Relaxed structures: I4/m Ta4N5(100) on P213 CoSi(100)

2 cells of Ta4N5(100) on 3 of CoSi(100), with [001] along [010]; the film is strained by +2.7% and −4.2% in the plane and +1.1% along its normal. The learned potential PET-MAD placed the film on the substrate, for up to three pairs of terminations. DFT then relaxed up to 6 Å on each side of the interface, with the rest of the substrate held and the rest of the film rigid, and the same atoms of each slab alone.

The interface (36 Co, 40 N, 36 Si and 32 Ta atoms), relaxed in r2SCAN+rVV10:
144
Lattice="4.3759 0 0 0 13.1276 0 0 0 40.32" pbc="T T F"
Si 2.671 2.561 6.888
Si 2.671 6.937 6.888
Si 2.671 11.313 6.888
Co 0.473 1.757 6.954
Co 0.473 6.132 6.954
Co 0.473 10.508 6.954
Si 0.418 3.941 7.53
Si 0.418 8.317 7.53
Si 0.418 12.693 7.53
Co 2.644 0.418 7.763
Co 2.644 4.793 7.763
Co 2.644 9.169 7.763
Si 3.968 1.772 9.03
Co 1.739 2.651 9.042
Si 3.968 6.148 9.03
Co 1.739 7.027 9.042
Si 3.968 10.524 9.03
Co 1.739 11.402 9.042
Si 1.769 0.405 9.844
Si 1.769 4.781 9.844
Si 1.769 9.157 9.844
Co 3.916 3.902 9.924
Co 3.916 8.278 9.924
Co 3.916 12.653 9.924
Co 0.455 1.722 11.176
Si 2.596 2.591 11.217
Co 0.455 6.098 11.176
Si 2.596 6.967 11.217
Co 0.455 10.474 11.176
Si 2.596 11.343 11.217
Si 0.41 3.966 12.031
Si 0.41 8.342 12.031
Si 0.41 12.718 12.031
Co 2.644 0.456 12.076
Co 2.644 4.831 12.076
Co 2.644 9.207 12.076
Si 3.966 1.778 13.399
Co 1.732 2.644 13.353
Si 3.966 6.154 13.399
Co 1.732 7.019 13.353
Si 3.966 10.53 13.399
Co 1.732 11.395 13.353
Si 1.778 0.406 14.237
Co 3.922 3.899 14.244
Si 1.773 4.778 14.192
Co 3.917 8.306 14.239
Si 1.769 9.176 14.197
Co 3.915 12.674 14.298
Co 0.463 6.095 15.535
Co 0.455 10.506 15.545
Co 0.451 1.692 15.573
Si 2.606 2.541 15.613
Si 2.601 7.001 15.573
Si 2.59 11.376 15.618
Co 2.693 4.804 16.341
Si 0.385 8.373 16.349
Si 0.386 3.889 16.36
Co 2.599 9.235 16.405
Si 0.403 12.73 16.497
Co 2.663 0.452 16.594
Co 1.706 2.662 17.748
Co 1.68 7.133 17.693
Si 3.882 6.248 17.802
Si 3.936 10.502 17.806
Co 1.691 11.35 17.793
Si 3.942 1.801 18.082
Si 1.624 4.958 18.187
Co 3.828 8.393 18.556
Si 1.702 0.467 18.74
Co 3.862 4.07 18.696
Si 1.669 9.158 18.74
Co 3.901 12.557 18.804
N 3.87 11.383 20.424
Ta 1.682 11.52 20.386
N 3.853 4.83 20.454
Ta 1.678 4.626 20.58
Ta 3.866 9.239 20.706
N 1.668 9.423 20.798
N 1.675 2.768 21.09
Ta 3.861 2.816 21.299
N 3.866 7.482 21.849
N 3.874 0.791 21.887
Ta 1.69 0.945 21.88
Ta 1.679 7.615 21.942
Ta 3.866 5.408 22.454
N 1.677 5.537 22.491
Ta 3.87 11.869 22.541
N 1.684 11.981 22.502
N 3.867 10.019 23.131
N 3.866 3.502 23.198
N 1.68 1.497 23.845
N 1.678 8.132 23.817
Ta 3.866 1.599 23.952
Ta 3.865 8.233 23.954
N 3.867 6.146 24.495
N 3.869 12.694 24.543
Ta 1.681 6.055 24.645
Ta 1.685 12.585 24.625
Ta 3.868 4.146 25.205
Ta 3.867 10.686 25.203
N 1.681 4.082 25.356
N 1.681 10.633 25.375
Ta 1.682 2.014 25.892
Ta 1.682 8.578 25.892
N 3.87 2.093 26.065
N 3.87 8.657 26.065
N 1.681 0.149 26.659
N 1.681 6.712 26.659
N 3.87 4.763 27.26
N 3.87 11.327 27.26
Ta 1.685 4.849 27.43
Ta 1.685 11.413 27.43
N 1.679 2.794 27.962
N 1.679 9.358 27.962
Ta 3.863 2.757 28.121
Ta 3.863 9.321 28.121
N 3.873 0.73 28.691
Ta 1.685 0.818 28.701
N 3.873 7.294 28.691
Ta 1.685 7.382 28.701
Ta 3.869 5.313 29.344
Ta 3.869 11.877 29.344
N 1.679 5.389 29.503
N 1.679 11.953 29.503
N 3.865 3.393 30.146
N 3.865 9.957 30.146
N 1.678 1.369 30.833
Ta 3.868 1.417 30.813
N 1.678 7.933 30.833
Ta 3.868 7.981 30.813
N 3.861 5.989 31.465
N 3.861 12.553 31.465
Ta 1.673 5.905 31.818
Ta 1.673 12.469 31.818
Ta 3.866 3.973 31.995
Ta 3.866 10.537 31.995
N 1.682 3.997 32.428
N 1.682 10.56 32.428
Ta 1.684 1.992 32.741
Ta 1.684 8.556 32.741
N 3.869 2.119 32.875
N 3.869 8.682 32.875
N 1.675 0.199 33.461
N 1.675 6.763 33.461

The strained slab of I4/m Ta4N5(100) alone (40 N and 32 Ta atoms), relaxed in r2SCAN+rVV10:
72
Lattice="4.3759 0 0 0 13.1276 0 0 0 26.88" pbc="T T F"
N 3.873 4.79 6.852
N 3.872 11.354 6.852
Ta 1.681 4.761 7.193
Ta 1.681 11.325 7.192
N 1.683 2.794 7.508
N 1.683 9.358 7.508
Ta 3.87 2.907 7.885
Ta 3.87 9.471 7.885
N 3.874 0.856 8.367
N 3.875 7.42 8.367
Ta 1.688 0.964 8.451
Ta 1.689 7.527 8.451
Ta 3.871 5.407 8.997
Ta 3.873 11.971 8.997
N 1.683 5.38 9.098
N 1.684 11.944 9.098
N 3.871 3.474 9.788
N 3.871 10.038 9.788
N 1.68 1.491 10.383
N 1.678 8.054 10.383
Ta 3.87 1.537 10.491
Ta 3.867 8.101 10.491
N 3.868 6.107 11.095
N 3.867 12.671 11.095
Ta 1.682 5.997 11.169
Ta 1.679 12.561 11.169
Ta 3.865 4.133 11.766
Ta 3.866 10.696 11.766
N 1.679 4.036 11.908
N 1.68 10.6 11.908
Ta 1.681 1.989 12.425
Ta 1.681 8.552 12.425
N 3.868 2.067 12.598
N 3.868 8.631 12.598
N 1.68 0.123 13.192
N 1.68 6.686 13.192
N 3.869 4.737 13.793
N 3.869 11.301 13.793
Ta 1.683 4.823 13.963
Ta 1.683 11.387 13.963
N 1.677 2.768 14.495
N 1.677 9.332 14.495
Ta 3.862 2.731 14.654
Ta 3.862 9.295 14.654
N 3.872 0.704 15.224
Ta 1.684 0.792 15.234
N 3.872 7.268 15.224
Ta 1.684 7.356 15.234
Ta 3.868 5.288 15.877
Ta 3.868 11.851 15.877
N 1.678 5.363 16.036
N 1.678 11.927 16.036
N 3.864 3.367 16.679
N 3.864 9.931 16.679
Ta 3.866 1.391 17.346
Ta 3.866 7.955 17.346
N 1.677 1.343 17.366
N 1.677 7.907 17.366
N 3.86 5.963 17.998
N 3.86 12.527 17.998
Ta 1.672 5.879 18.351
Ta 1.672 12.443 18.351
Ta 3.864 3.947 18.528
Ta 3.864 10.511 18.528
N 1.681 3.971 18.961
N 1.681 10.535 18.961
Ta 1.682 1.966 19.274
Ta 1.682 8.53 19.274
N 3.868 2.093 19.408
N 3.868 8.657 19.408
N 1.674 0.173 19.993
N 1.674 6.737 19.993

The interface (36 Co, 40 N, 36 Si and 32 Ta atoms), relaxed in r2SCAN+rVV10:
144
Lattice="4.3759 0 0 0 13.1276 0 0 0 40.32" pbc="T T F"
Si 2.671 2.561 7.013
Si 2.671 6.937 7.013
Si 2.671 11.313 7.013
Co 0.473 1.757 7.079
Co 0.473 6.132 7.079
Co 0.473 10.508 7.079
Si 0.418 3.941 7.655
Si 0.418 8.317 7.655
Si 0.418 12.693 7.655
Co 2.644 0.418 7.888
Co 2.644 4.793 7.888
Co 2.644 9.169 7.888
Si 3.968 1.772 9.155
Co 1.739 2.651 9.167
Si 3.968 6.148 9.155
Co 1.739 7.027 9.167
Si 3.968 10.524 9.155
Co 1.739 11.402 9.167
Si 1.769 0.405 9.969
Co 3.916 3.902 10.048
Si 1.769 4.781 9.969
Co 3.916 8.278 10.048
Si 1.769 9.157 9.969
Co 3.916 12.653 10.048
Co 0.455 1.722 11.301
Si 2.596 2.591 11.342
Co 0.455 6.098 11.301
Si 2.596 6.967 11.342
Co 0.455 10.474 11.301
Si 2.596 11.343 11.342
Co 2.644 0.456 12.201
Si 0.41 3.966 12.156
Co 2.644 4.831 12.201
Si 0.41 8.342 12.156
Co 2.644 9.207 12.201
Si 0.41 12.718 12.156
Si 3.966 1.778 13.524
Co 1.732 2.644 13.478
Si 3.966 6.154 13.524
Co 1.732 7.019 13.478
Si 3.966 10.53 13.524
Co 1.732 11.395 13.478
Si 1.766 0.419 14.34
Si 1.784 9.155 14.321
Co 3.923 3.913 14.416
Si 1.794 4.768 14.356
Co 3.925 8.284 14.374
Co 3.905 12.68 14.377
Co 0.449 10.455 15.627
Co 0.455 1.736 15.68
Co 0.488 6.069 15.677
Si 2.634 6.943 15.716
Si 2.588 11.356 15.699
Si 2.599 2.611 15.771
Si 0.438 8.328 16.489
Co 2.64 9.199 16.525
Si 0.343 12.735 16.51
Co 2.59 0.484 16.595
Si 0.438 3.946 16.595
Co 2.684 4.818 16.663
Co 1.638 11.397 17.739
Co 1.778 7.028 17.811
Co 1.712 2.61 17.928
Si 3.918 10.504 17.927
Si 3.922 1.784 18.045
Si 4.069 6.141 17.959
Co 3.864 8.32 18.625
Co 3.675 12.612 18.632
Si 1.669 9.221 18.686
Si 1.506 0.358 18.818
Co 4.088 3.982 18.894
Si 1.806 4.801 18.862
N 2.997 5.059 20.181
N 3.514 11.757 20.259
Ta 3.19 7.172 20.633
N 1.307 0.618 20.655
Ta 3.48 0.614 20.886
N 1.121 7.088 20.869
N 3.384 2.528 21.483
N 3.321 9.022 21.504
Ta 1.073 9.059 21.534
Ta 1.208 2.524 21.623
Ta 3.355 11.009 21.948
Ta 3.397 4.439 22.05
N 1.174 11.065 22.225
N 1.156 4.528 22.261
N 3.338 6.466 22.795
Ta 1.209 13.118 22.802
Ta 1.138 6.554 22.881
N 3.385 12.988 22.855
N 1.164 8.46 23.522
N 1.192 1.891 23.556
N 3.346 3.893 24.14
N 3.359 10.452 24.16
Ta 1.148 3.802 24.3
Ta 1.174 10.332 24.286
N 1.166 5.784 24.939
N 1.177 12.373 24.863
Ta 3.361 5.889 24.981
Ta 3.376 12.438 24.993
Ta 1.179 1.23 25.534
Ta 1.173 7.791 25.532
N 3.366 1.29 25.701
N 3.366 7.854 25.701
Ta 3.362 3.344 26.227
Ta 3.362 9.908 26.227
N 1.173 3.266 26.399
N 1.173 9.83 26.399
N 3.361 5.21 26.993
N 3.361 11.774 26.993
N 1.174 0.596 27.594
N 1.174 7.16 27.594
Ta 3.364 0.51 27.764
Ta 3.364 7.073 27.764
N 3.361 2.585 28.289
N 3.361 9.149 28.289
Ta 1.171 2.633 28.466
Ta 1.171 9.197 28.466
Ta 3.364 4.552 29.046
Ta 3.364 11.116 29.046
N 1.177 4.641 29.098
N 1.177 11.205 29.098
Ta 1.176 0.101 29.709
Ta 1.176 6.665 29.709
N 3.363 0.055 29.818
N 3.363 6.619 29.818
N 1.171 2.047 30.474
N 1.171 8.61 30.474
N 3.365 3.92 31.109
N 3.365 10.484 31.109
Ta 1.177 4.008 31.216
Ta 1.177 10.572 31.216
Ta 3.361 6.087 31.768
Ta 3.361 12.65 31.768
N 1.177 5.979 31.916
N 1.177 12.543 31.916
Ta 1.178 1.437 32.339
Ta 1.178 8.001 32.339
N 3.367 1.368 32.693
N 3.367 7.932 32.693
Ta 3.364 3.342 33.032
Ta 3.364 9.905 33.032
N 1.178 3.323 33.312
N 1.178 9.887 33.312

The strained slab of I4/m Ta4N5(100) alone (40 N and 32 Ta atoms), relaxed in r2SCAN+rVV10:
72
Lattice="4.3759 0 0 0 13.1276 0 0 0 26.88" pbc="T T F"
N 3.389 5.229 6.946
N 3.389 11.792 6.946
N 1.199 0.629 7.43
N 1.199 7.193 7.43
Ta 3.388 0.479 7.57
Ta 3.388 7.042 7.57
N 3.388 2.464 8.069
N 3.388 9.028 8.069
Ta 1.2 2.447 8.387
Ta 1.2 9.011 8.387
Ta 3.389 4.404 8.61
Ta 3.389 10.968 8.61
N 1.201 4.474 8.89
N 1.201 11.038 8.89
N 3.388 6.421 9.514
Ta 1.2 6.46 9.524
Ta 1.2 13.024 9.524
N 3.388 12.985 9.514
N 1.2 1.848 10.247
N 1.2 8.412 10.247
N 3.388 3.883 10.829
N 3.388 10.446 10.829
Ta 1.2 3.798 10.991
Ta 1.2 10.362 10.991
N 1.197 5.784 11.613
N 1.197 12.347 11.613
Ta 3.386 5.853 11.694
Ta 3.386 12.416 11.694
Ta 1.2 1.216 12.238
Ta 1.2 7.78 12.238
N 3.389 1.275 12.39
N 3.389 7.839 12.39
Ta 3.385 3.329 12.915
Ta 3.385 9.893 12.915
N 1.197 3.251 13.088
N 1.197 9.814 13.088
N 3.385 5.195 13.682
N 3.385 11.759 13.682
N 1.198 0.581 14.283
N 1.198 7.144 14.283
Ta 3.388 0.494 14.453
Ta 3.388 7.058 14.453
N 3.384 2.57 14.977
N 3.384 9.133 14.977
Ta 1.195 2.618 15.155
Ta 1.195 9.182 15.155
Ta 3.387 4.537 15.735
Ta 3.387 11.1 15.735
N 1.201 4.626 15.786
N 1.201 11.19 15.786
Ta 1.199 0.086 16.398
Ta 1.199 6.65 16.398
N 3.387 0.04 16.507
N 3.387 6.604 16.507
N 1.195 2.031 17.163
N 1.195 8.595 17.163
N 3.388 3.905 17.798
N 3.388 10.469 17.798
Ta 1.2 3.993 17.905
Ta 1.2 10.556 17.905
Ta 3.385 6.071 18.457
Ta 3.385 12.635 18.457
N 1.2 5.964 18.604
N 1.2 12.527 18.604
Ta 1.201 1.422 19.027
Ta 1.201 7.986 19.027
N 3.391 1.353 19.382
N 3.391 7.916 19.382
Ta 3.387 3.326 19.721
Ta 3.387 9.89 19.721
N 1.201 3.308 20
N 1.201 9.872 20
